Relaxed surfaces of HfTi3N4 (Cmmm)

Miller indices refer to the conventional cell with roughly a = 6.1 Å, b = 8.6 Å, c = 3.0 Å. A slab's termination, or an adsorbate's site, needn't be the most stable one. Unless it was free, the lattice is the bulk crystal's, which may come from another functional.

A (201) slab (5 Hf, 20 N and 15 Ti atoms), relaxed in PBEsol:
40
Lattice="6.0661 0 0 0.0058 6.0661 0 0 0 23.6554" pbc="T T F"
N 3.065 3.062 7.489
N 6.045 3.061 7.495
N 3.066 6.043 7.495
N 6.051 6.045 7.464
Hf 1.527 1.525 7.564
Ti 4.539 1.54 7.694
Ti 1.544 4.538 7.694
Ti 4.544 4.539 7.674
Hf 0.001 0.001 9.694
N 1.544 1.542 9.669
N 4.524 1.543 9.702
Ti 3.036 3.033 9.683
Ti 6.063 3.039 9.684
N 1.548 4.523 9.702
N 4.528 4.524 9.655
Ti 3.045 6.061 9.684
N 2.997 0.027 11.828
Ti 1.513 1.512 11.828
Ti 4.546 1.512 11.828
N 0.029 2.997 11.828
N 3.001 2.998 11.787
Ti 1.516 4.545 11.828
Hf 4.549 4.545 11.828
N 0.026 0.026 11.868
N 1.483 1.482 13.986
N 4.569 1.481 13.953
Hf 3.025 3.022 13.962
Ti 6.054 3.029 13.972
N 1.485 4.567 13.953
N 4.571 4.566 14.001
Ti 3.035 6.051 13.972
Ti 6.062 6.057 13.973
Ti 4.554 1.484 15.961
Ti 1.489 4.552 15.961
Ti 4.555 4.551 15.981
Hf 1.5 1.499 16.091
N 3.048 3.045 16.191
N 6.032 3.047 16.16
N 3.053 6.03 16.16
N 6.034 6.028 16.166

A (010) slab (3 Hf, 12 N and 9 Ti atoms), relaxed in PBEsol with the first 8 atoms held:
24
Lattice="3.0391 0 0 0 6.0598 0 0 0 25.7551" pbc="T T F"
Ti 1.52 1.515 11.824
N 0 3.03 11.787
Ti 1.52 4.545 11.824
N 0 0 11.861
Ti 0 0 13.968
N 1.52 1.464 13.968
Hf 0 3.03 13.968
N 1.52 4.596 13.968
N 0 0 7.485
N 0 3.03 7.51
Ti 1.52 1.549 7.674
Ti 1.52 4.511 7.674
Hf 0 0 9.705
N 1.52 1.567 9.68
Ti 0 3.03 9.704
N 1.52 4.493 9.68
N 0 0 16.115
Ti 1.52 1.521 16.081
N 0 3.03 16.137
Ti 1.52 4.539 16.081
Ti 0 3.03 18.086
Hf 0 0 18.186
N 1.52 1.566 18.308
N 1.52 4.494 18.308
